Relaxed surfaces of RhCu5As6Ca6 (P-62m)

Miller indices refer to the conventional cell with roughly a = 7.2 Å, c = 8.2 Å. A slab's termination, or an adsorbate's site, needn't be the most stable one. Unless it was free, the lattice is the bulk crystal's, which may come from another functional.

A (11-22) slab (24 As, 24 Ca, 20 Cu and 4 Rh atoms), relaxed in r2SCAN with the first 36 atoms held:
72
Lattice="10.867 0 0 0 12.3775 0 0 0 24.0116" pbc="T T F"
Cu 1.508 0 10.231
As 6.967 2.106 10.202
Cu 1.522 4.113 10.215
Cu 1.522 8.264 10.215
As 6.967 10.271 10.202
As 6.918 6.189 10.258
Ca 9.285 4.181 10.635
Ca 9.285 8.196 10.635
Ca 9.222 0 10.707
Ca 3.875 2.008 10.656
Ca 3.812 6.189 10.728
Ca 3.875 10.37 10.656
Rh 6.168 0 11.118
As 0.734 2.063 11.118
Cu 6.168 4.126 11.118
As 0.734 6.189 11.118
Cu 6.168 8.252 11.118
As 0.734 10.315 11.118
Cu 10.039 2.075 12.907
As 4.618 4.082 12.894
Cu 10.025 6.189 12.923
As 4.618 8.295 12.894
Cu 10.039 10.302 12.907
As 4.568 0 12.95
Ca 6.935 2.008 13.327
Ca 1.526 4.181 13.347
Ca 1.526 8.196 13.347
Ca 6.935 10.37 13.327
Ca 1.463 0 13.42
Ca 6.872 6.189 13.399
As 9.251 0 13.81
Cu 3.818 2.063 13.81
As 9.251 4.126 13.81
Rh 3.818 6.189 13.81
As 9.251 8.252 13.81
Cu 3.818 10.315 13.81
As 9.287 0 7.608
As 9.207 4.077 7.585
As 9.207 8.3 7.585
Cu 3.622 2.062 7.655
Cu 3.596 6.189 7.69
Cu 3.622 10.315 7.655
Ca 0.547 2.034 8.015
Ca 0.547 10.343 8.015
Ca 6.22 4.176 8.084
Ca 0.508 6.189 8.062
Ca 6.22 8.201 8.084
Ca 6.18 0 8.211
As 2.998 0 8.268
Cu 8.426 2.026 8.334
As 3.041 4.119 8.315
Rh 8.379 6.189 8.329
As 3.041 8.259 8.315
Cu 8.426 10.351 8.334
Cu 7.666 0 15.616
As 2.211 2.065 15.576
Cu 7.724 4.112 15.633
Cu 7.724 8.266 15.633
As 2.211 10.312 15.576
As 2.216 6.189 15.687
Ca 9.989 1.976 15.941
Ca 9.937 6.189 15.941
Ca 9.989 10.401 15.941
Ca 4.757 4.2 15.997
Ca 4.757 8.177 15.997
Ca 4.663 0 16.126
As 6.875 2.064 16.399
Cu 1.609 4.11 16.393
Cu 1.609 8.268 16.393
As 6.875 10.314 16.399
Rh 1.649 0 16.547
As 6.97 6.189 16.475

A (0001) slab (24 As, 24 Ca, 20 Cu and 4 Rh atoms), relaxed in r2SCAN with the first 30 atoms held:
72
Lattice="7.1462 0 0 0 12.3775 0 0 0 31.3935" pbc="T T F"
As 0 0 13.634
Cu 2.396 0 13.634
As 3.573 2.063 13.634
Cu 5.948 2.075 13.634
As 0 4.126 13.634
Cu 2.375 4.113 13.634
As 3.573 6.189 13.634
Cu 5.969 6.189 13.634
As 0 8.252 13.634
Cu 2.375 8.264 13.634
As 3.573 10.315 13.634
Cu 5.948 10.302 13.634
Ca 4.828 0 15.697
Ca 1.159 2.008 15.697
Ca 4.732 4.181 15.697
Ca 1.255 6.189 15.697
Ca 4.732 8.196 15.697
Ca 1.159 10.37 15.697
Rh 0 0 17.728
As 2.432 0 17.728
Cu 3.573 2.063 17.728
As 5.93 2.106 17.728
Cu 0 4.126 17.728
As 2.357 4.082 17.728
Rh 3.573 6.189 17.728
As 6.005 6.189 17.728
Cu 0 8.252 17.728
As 2.357 8.295 17.728
Cu 3.573 10.315 17.728
As 5.93 10.271 17.728
Ca 4.928 0.107 7.834
Ca 1.364 6.09 7.908
Ca 4.714 8.172 7.884
Rh 0.021 0.005 9.439
As 2.431 0.014 9.418
Cu 3.557 2.088 9.501
Cu 0.008 4.039 9.498
As 6.037 6.149 9.484
Rh 3.59 6.196 9.501
Cu 0.026 8.26 9.489
As 5.959 10.297 9.501
Cu 3.567 10.351 9.487
As 2.368 8.322 9.617
As 5.916 2.069 9.691
As 2.363 4.074 9.679
Ca 1.17 10.418 11.528
Ca 4.802 0.006 11.603
Ca 1.171 1.999 11.566
Ca 4.743 4.146 11.569
Ca 1.235 6.178 11.622
Ca 4.744 8.206 11.598
Ca 1.15 1.986 19.726
Ca 4.729 4.215 19.722
Ca 1.158 10.352 19.73
Ca 1.258 6.215 19.77
Ca 4.75 8.207 19.782
Ca 4.829 12.34 19.781
As 0.011 8.248 21.736
As 3.579 10.306 21.744
Cu 5.944 2.048 21.846
Cu 2.376 4.162 21.776
As 3.576 6.206 21.84
Cu 5.972 6.239 21.816
Cu 2.405 8.225 21.752
Cu 2.411 12.353 21.814
As 3.579 2.056 21.859
As 0.001 4.145 21.876
Cu 5.92 10.274 21.854
As 7.12 12.352 22
Ca 4.748 4.219 23.443
Ca 1.244 10.176 23.413
Ca 1.218 2.078 23.465

A (10-11) slab (18 As, 18 Ca, 15 Cu and 3 Rh atoms), relaxed in r2SCAN with the first 21 atoms held:
54
Lattice="7.1462 0 0 3.5731 10.2627 0 0 0 29.4002" pbc="T T F"
As 2.357 1.529 12.016
Cu 7.146 1.555 11.982
Ca 4.732 8.92 12.447
As 3.573 6.064 12.805
Cu 5.969 6.064 12.805
Ca 4.732 3.208 13.162
Cu 3.573 0.311 13.627
As 5.93 0.337 13.593
Ca 8.401 7.709 14.048
Cu 2.375 4.813 14.46
As 7.146 4.82 14.45
Ca 1.159 1.897 14.896
Rh 3.573 9.329 15.273
As 6.005 9.329 15.273
Ca 4.732 6.499 15.65
As 3.573 3.576 16.096
Cu 5.948 3.583 16.086
Ca 4.828 0.687 16.498
Cu 7.146 8.085 16.919
As 9.503 8.059 16.953
Ca 8.305 5.188 17.384
As 7.107 9.77 7.72
Ca 4.488 2.252 7.751
Cu 9.345 9.654 8.159
As 2.403 4.242 8.438
Ca 8.391 6.95 8.374
Cu 7.333 3.826 8.832
Ca 1.327 1.062 9.16
Cu 6.031 8.498 9.428
As 3.668 8.531 9.519
Ca 4.7 5.635 9.993
Rh 3.446 2.889 10.243
As 5.916 2.785 10.344
Ca 8.255 10.222 10.765
As 7.15 7.271 11.139
Cu 9.538 7.35 11.161
Ca 8.39 4.437 11.581
Cu 2.388 2.334 17.76
As 7.14 2.369 17.754
Ca 4.711 9.754 18.08
As 5.962 6.826 18.543
Cu 3.582 6.853 18.551
Ca 4.784 3.964 19.009
As 3.637 1.101 19.335
Cu 6.002 1.079 19.454
Ca 8.354 8.544 19.838
As 2.326 5.674 20.148
Rh 7.072 5.766 20.411
Ca 8.118 2.832 20.628
Cu 2.162 0.089 20.74
As 3.522 10.03 21.086
Ca 4.718 7.352 21.349
Cu 3.577 4.641 21.747
As 5.808 4.49 21.905

A (10-12) slab (24 As, 24 Ca, 20 Cu and 4 Rh atoms), relaxed in r2SCAN:
72
Lattice="7.1462 0 0 0 14.84 0 0 0 28.6503" pbc="T T F"
Ca 4.963 3.64 7.674
As 5.875 6.465 8.05
Cu 3.624 6.121 8.206
Cu 2.041 13.132 8.167
As 7.077 13.979 8.247
Ca 4.883 9.162 8.743
Ca 1.092 1.666 8.805
Rh 7.097 4.589 9.035
As 2.366 4.398 9.1
As 3.694 11.861 9.139
Cu 6.105 12.004 9.087
Ca 1.088 7.314 9.817
Ca 4.743 14.622 9.896
Cu 3.601 2.744 10.24
Cu 2.398 10.201 10.218
As 0.027 10.221 10.33
As 5.956 2.831 10.393
Ca 4.801 5.647 10.932
Ca 1.26 13.056 10.942
As 3.549 8.469 11.43
Cu 0.008 1.062 11.468
As 2.402 1.135 11.49
Cu 5.951 8.53 11.483
Ca 1.173 3.958 11.993
Ca 4.743 11.422 11.987
Cu 2.385 6.772 12.605
As 7.139 6.76 12.615
Rh 3.575 14.19 12.643
As 6.008 14.243 12.698
Ca 4.741 2.164 13.208
Ca 1.169 9.61 13.18
Cu 5.937 5.039 13.76
As 3.563 5.057 13.762
As 2.35 12.453 13.809
Cu 7.145 12.481 13.776
Ca 1.25 0.478 14.326
Ca 4.823 7.91 14.324
As 5.923 10.774 14.841
Cu 2.364 3.349 14.891
As 7.136 3.331 14.888
Cu 3.571 10.746 14.874
Ca 1.167 6.223 15.442
Ca 4.742 13.618 15.47
As 3.566 1.627 16.036
Cu 5.958 1.615 16.045
Rh 0.002 9.037 16.007
As 2.435 8.985 15.952
Ca 4.746 4.43 16.657
Ca 1.17 11.805 16.663
Cu 3.581 7.325 17.182
As 5.975 7.253 17.16
Cu 2.378 14.697 17.168
As 7.122 14.759 17.22
Ca 1.228 2.74 17.719
Ca 4.833 10.172 17.708
As 2.383 5.556 18.257
As 3.6 13.006 18.32
Cu 0.028 5.643 18.41
Cu 5.971 13.026 18.433
Ca 4.661 1.073 18.833
Ca 1.17 8.606 18.754
As 0.121 11.366 19.511
Rh 3.524 3.799 19.615
As 5.939 3.99 19.551
Cu 2.532 11.223 19.564
Ca 4.665 6.721 19.846
Ca 1.31 14.065 19.907
Cu 0.051 2.266 20.444
As 3.504 9.249 20.403
Cu 5.614 10.096 20.484
As 2.302 1.922 20.6
Ca 1.39 4.747 20.976

A (11-23) slab (30 As, 30 Ca, 25 Cu and 5 Rh atoms), relaxed in r2SCAN with the first 30 atoms held:
90
Lattice="12.3775 0 0 6.1888 13.488 0 0 0 25.7136" pbc="T T F"
Cu 2.063 2.129 11.49
Rh 6.189 2.129 11.49
Cu 10.315 2.129 11.49
Ca 10.37 5.281 11.639
Ca 14.385 5.281 11.639
Ca 6.189 5.204 11.697
Cu 10.302 8.406 11.847
Cu 14.453 8.406 11.847
Cu 6.189 8.389 11.86
As 4.126 7.454 12.575
As 8.252 7.454 12.575
As 12.378 7.454 12.575
Ca 8.196 10.624 12.749
Ca 16.559 10.624 12.749
Ca 12.378 10.548 12.807
As 2.106 0.256 12.921
As 10.271 0.256 12.921
As 6.189 0.197 12.967
Rh 6.189 12.778 13.659
Cu 10.315 12.778 13.659
Cu 14.44 12.778 13.659
Ca 4.181 2.441 13.808
Ca 8.196 2.441 13.808
Ca 12.378 2.365 13.866
Cu 12.378 5.549 14.029
Cu 4.113 5.566 14.016
Cu 8.264 5.566 14.016
As 6.189 4.614 14.743
As 10.315 4.614 14.743
As 14.44 4.614 14.743
Cu 4.108 0.092 7.56
Cu 8.27 0.092 7.56
Cu 12.378 0.095 7.623
As 12.378 13.188 8.28
As 8.253 13.317 8.44
As 16.502 13.317 8.44
Ca 2.007 2.765 8.535
Ca 10.37 2.765 8.535
Ca 6.189 2.656 8.642
As 10.269 5.842 8.655
As 14.486 5.842 8.655
As 6.189 5.908 8.698
Cu 4.162 4.928 9.245
Cu 8.215 4.928 9.245
Rh 12.378 4.911 9.223
Ca 4.157 8.021 9.504
Ca 8.221 8.021 9.504
Ca 12.378 8 9.539
Cu 12.378 11.173 9.543
Cu 8.255 11.215 9.564
Cu 16.5 11.215 9.564
As 6.189 10.209 10.316
As 10.313 10.236 10.353
As 14.442 10.236 10.353
Ca 10.374 13.402 10.574
Ca 14.381 13.402 10.574
Ca 6.189 13.347 10.655
As 4.085 3.129 10.798
As 8.293 3.129 10.798
As 12.378 3.126 10.859
Ca 6.189 7.698 14.949
Ca 10.345 7.761 14.875
Ca 14.41 7.761 14.875
As 6.189 10.905 15.247
As 10.281 10.93 15.154
As 14.474 10.93 15.154
Cu 8.252 9.969 15.942
Cu 16.503 9.969 15.942
Ca 8.188 13.239 15.918
Ca 16.567 13.239 15.918
Rh 12.378 9.882 16.031
Ca 12.378 13.151 15.977
Cu 2.077 2.714 16.233
Cu 6.189 2.673 16.211
Cu 10.301 2.714 16.233
As 4.128 1.733 16.831
As 8.25 1.733 16.831
As 12.378 1.793 16.909
Ca 4.2 4.817 16.959
Ca 8.178 4.817 16.959
Ca 12.378 4.756 16.957
As 4.056 7.921 17.273
As 8.321 7.921 17.273
As 12.378 7.797 17.398
Cu 10.309 7.028 17.893
Cu 14.446 7.028 17.893
Rh 6.189 7.129 17.925
Ca 10.395 9.986 17.928
Ca 14.36 9.986 17.928
Ca 6.189 9.767 18.062

A (11-22) slab (18 As, 18 Ca, 15 Cu and 3 Rh atoms), relaxed in RPBE with the first 18 atoms held:
54
Lattice="11.0952 0 0 0 12.6097 0 0 0 21.4445" pbc="T T F"
As 9.477 0 10.302
Cu 3.96 2.115 10.266
As 9.516 4.169 10.257
Cu 3.945 6.305 10.284
As 9.516 8.441 10.257
Cu 3.96 10.494 10.266
Ca 0.789 2.043 10.69
Ca 6.369 4.261 10.718
Ca 6.369 8.348 10.718
Ca 0.789 10.566 10.69
Ca 6.303 0 10.795
Ca 0.723 6.305 10.767
As 3.159 0 11.188
Cu 8.707 2.102 11.188
As 3.159 4.203 11.188
Rh 8.707 6.305 11.188
As 3.159 8.406 11.188
Cu 8.707 10.508 11.188
Cu 6.075 0 7.632
As 0.709 2.132 7.574
Cu 6.096 4.204 7.598
As 0.797 6.305 7.584
Cu 6.096 8.406 7.598
As 0.709 10.478 7.574
Ca 2.959 4.237 8.043
Ca 2.959 8.372 8.043
Ca 2.928 0 8.091
Ca 8.745 2.058 8.122
Ca 8.745 10.552 8.122
As 5.513 2.109 8.314
As 5.469 6.305 8.272
Ca 8.72 6.305 8.261
As 5.513 10.501 8.314
Rh 10.965 0 8.355
Cu 11.021 4.232 8.359
Cu 11.021 8.377 8.359
Cu 1.522 0 13.028
As 7.054 2.082 12.979
Cu 1.585 4.187 13.04
Cu 1.585 8.423 13.04
As 7.054 10.528 12.979
As 7.081 6.305 13.104
Ca 3.895 2.016 13.329
Ca 3.836 6.305 13.329
Ca 3.895 10.594 13.329
Ca 9.682 4.273 13.414
Ca 9.682 8.337 13.414
Ca 9.586 0 13.556
Cu 6.455 4.177 13.83
Cu 6.455 8.432 13.83
As 0.716 2.102 13.854
As 0.816 6.305 13.93
As 0.716 10.508 13.854
Rh 6.506 0 13.988

A (11-22) slab (18 As, 18 Ca, 15 Cu and 3 Rh atoms), relaxed in RPBE with the first 30 atoms held:
54
Lattice="11.0952 0 0 0 12.6097 0 0 0 21.4445" pbc="T T F"
As 0.709 2.132 6.324
Cu 6.096 4.204 6.348
As 0.797 6.305 6.334
Cu 6.096 8.406 6.348
As 0.709 10.478 6.324
Cu 6.075 0 6.382
Ca 2.928 0 6.841
Ca 2.959 4.237 6.793
Ca 2.959 8.372 6.793
Ca 8.745 2.058 6.872
Ca 8.745 10.552 6.872
As 5.469 6.305 7.022
Ca 8.72 6.305 7.011
Rh 10.965 0 7.105
As 5.513 2.109 7.064
Cu 11.021 4.232 7.109
Cu 11.021 8.377 7.109
As 5.513 10.501 7.064
Cu 3.96 2.115 9.016
As 9.516 4.169 9.007
Cu 3.945 6.305 9.034
As 9.516 8.441 9.007
Cu 3.96 10.494 9.016
As 9.477 0 9.052
Ca 0.789 2.043 9.44
Ca 0.789 10.566 9.44
Ca 6.303 0 9.545
Ca 6.369 4.261 9.468
Ca 0.723 6.305 9.517
Ca 6.369 8.348 9.468
As 3.189 0 9.892
As 3.217 4.2 9.929
As 3.217 8.41 9.929
Cu 8.692 2.12 10.023
Rh 8.664 6.305 10.013
Cu 8.692 10.49 10.023
Cu 1.538 0 11.745
As 7.04 2.074 11.769
Cu 1.606 4.185 11.763
Cu 1.606 8.425 11.763
As 7.04 10.536 11.769
As 7.07 6.305 11.92
Ca 3.897 2.004 12.076
Ca 3.848 6.305 12.081
Ca 3.897 10.606 12.076
Ca 9.699 4.283 12.179
Ca 9.699 8.327 12.179
Ca 9.601 0 12.316
As 0.73 2.101 12.586
Cu 6.453 4.171 12.61
Cu 6.453 8.439 12.61
As 0.73 10.509 12.586
As 0.838 6.305 12.663
Rh 6.482 0 12.778

A (11-22) slab (18 As, 18 Ca, 15 Cu and 3 Rh atoms), relaxed in RPBE with the first 30 atoms held:
54
Lattice="11.0952 0 0 0 12.6097 0 0 0 21.4445" pbc="T T F"
Rh 6.506 0 6.207
As 0.716 2.102 6.34
As 0.816 6.305 6.265
As 0.716 10.508 6.34
Cu 6.455 4.177 6.365
Cu 6.455 8.432 6.365
Ca 9.586 0 6.639
Ca 9.682 4.273 6.781
Ca 9.682 8.337 6.781
Ca 3.895 2.016 6.866
Ca 3.836 6.305 6.866
Ca 3.895 10.594 6.866
As 7.081 6.305 7.09
Cu 1.522 0 7.166
As 7.054 2.082 7.215
Cu 1.585 4.187 7.154
Cu 1.585 8.423 7.154
As 7.054 10.528 7.215
As 3.159 0 9.007
Cu 8.707 2.102 9.007
As 3.159 4.203 9.007
Rh 8.707 6.305 9.007
As 3.159 8.406 9.007
Cu 8.707 10.508 9.007
Ca 6.303 0 9.4
Ca 0.723 6.305 9.428
Ca 0.789 2.043 9.504
Ca 6.369 4.261 9.476
Ca 6.369 8.348 9.476
Ca 0.789 10.566 9.504
As 9.455 0 9.918
Cu 4.003 2.116 9.973
As 9.474 4.161 9.969
Cu 3.964 6.305 9.985
As 9.474 8.449 9.969
Cu 4.003 10.494 9.973
Rh 10.965 0 11.846
Cu 11.018 4.231 11.836
Cu 11.018 8.378 11.836
As 5.513 2.107 11.919
Ca 8.718 6.305 11.949
As 5.513 10.503 11.919
As 5.469 6.305 11.964
Ca 2.929 0 12.11
Ca 8.74 2.057 12.089
Ca 8.74 10.553 12.089
Ca 2.955 4.234 12.167
Ca 2.955 8.376 12.167
Cu 6.085 0 12.582
As 0.706 2.132 12.624
Cu 6.103 4.204 12.612
As 0.795 6.305 12.61
Cu 6.103 8.406 12.612
As 0.706 10.478 12.624

A (11-22) slab with C added as an adsorbate (18 As, 1 C, 18 Ca, 15 Cu and 3 Rh atoms), relaxed in RPBE with the first 30 atoms held:
55
Lattice="11.0952 0 0 0 12.6097 0 0 0 21.4445" pbc="T T F"
As 0.709 2.132 6.324
Cu 6.096 4.204 6.348
As 0.797 6.305 6.334
Cu 6.096 8.406 6.348
As 0.709 10.478 6.324
Cu 6.075 0 6.382
Ca 2.928 0 6.841
Ca 2.959 4.237 6.793
Ca 2.959 8.372 6.793
Ca 8.745 2.058 6.872
Ca 8.745 10.552 6.872
As 5.469 6.305 7.022
Ca 8.72 6.305 7.011
Rh 10.965 0 7.105
As 5.513 2.109 7.064
Cu 11.021 4.232 7.109
Cu 11.021 8.377 7.109
As 5.513 10.501 7.064
Cu 3.96 2.115 9.016
As 9.516 4.169 9.007
Cu 3.945 6.305 9.034
As 9.516 8.441 9.007
Cu 3.96 10.494 9.016
As 9.477 0 9.052
Ca 0.789 2.043 9.44
Ca 0.789 10.566 9.44
Ca 6.303 0 9.545
Ca 6.369 4.261 9.468
Ca 0.723 6.305 9.517
Ca 6.369 8.348 9.468
As 3.221 0 9.912
As 3.24 4.197 9.945
As 3.241 8.413 9.946
Cu 8.682 2.098 9.982
Rh 8.61 6.305 10.037
Cu 8.681 10.512 9.983
Cu 1.545 0 11.725
Cu 1.584 4.208 11.748
Cu 1.585 8.401 11.749
As 7.226 2.066 11.911
As 7.227 10.544 11.913
As 6.999 6.306 11.954
Ca 3.849 6.303 12.089
Ca 3.764 2.062 12.152
Ca 9.682 4.299 12.179
Ca 9.683 8.311 12.179
Ca 3.763 10.549 12.153
Ca 9.716 0 12.303
As 0.703 2.116 12.556
Cu 6.48 4.155 12.568
Cu 6.474 8.456 12.568
As 0.704 10.494 12.556
As 0.824 6.305 12.673
Rh 6.241 0.001 12.773
C 4.7 0.001 13.472

A (11-22) slab with C added as an adsorbate (18 As, 1 C, 18 Ca, 15 Cu and 3 Rh atoms), relaxed in RPBE with the first 30 atoms held:
55
Lattice="11.0952 0 0 0 12.6097 0 0 0 21.4445" pbc="T T F"
As 0.709 2.132 6.324
Cu 6.096 4.204 6.348
As 0.797 6.305 6.334
Cu 6.096 8.406 6.348
As 0.709 10.478 6.324
Cu 6.075 0 6.382
Ca 2.928 0 6.841
Ca 2.959 4.237 6.793
Ca 2.959 8.372 6.793
Ca 8.745 2.058 6.872
Ca 8.745 10.552 6.872
As 5.469 6.305 7.022
Ca 8.72 6.305 7.011
Rh 10.965 0 7.105
As 5.513 2.109 7.064
Cu 11.021 4.232 7.109
Cu 11.021 8.377 7.109
As 5.513 10.501 7.064
Cu 3.96 2.115 9.016
As 9.516 4.169 9.007
Cu 3.945 6.305 9.034
As 9.516 8.441 9.007
Cu 3.96 10.494 9.016
As 9.477 0 9.052
Ca 0.789 2.043 9.44
Ca 0.789 10.566 9.44
Ca 6.303 0 9.545
Ca 6.369 4.261 9.468
Ca 0.723 6.305 9.517
Ca 6.369 8.348 9.468
As 3.179 0 9.856
As 3.196 4.22 9.886
As 3.196 8.39 9.886
Cu 8.655 2.1 10.019
Rh 8.611 6.305 10.046
Cu 8.655 10.51 10.019
Cu 1.547 4.218 11.74
Cu 1.547 8.392 11.74
As 6.984 6.305 11.938
As 7.168 1.988 11.951
Ca 3.829 6.305 12.047
As 7.168 10.621 11.951
Ca 3.872 2.4 12.133
Ca 3.872 10.21 12.133
Cu 2.144 0 12.157
Ca 9.692 4.256 12.179
Ca 9.692 8.354 12.179
Ca 9.783 0 12.262
As 0.776 2.079 12.539
As 0.776 10.531 12.539
Rh 5.836 0 12.645
Cu 6.536 4.138 12.574
Cu 6.536 8.472 12.574
C 4.067 0 12.717
As 0.808 6.305 12.674
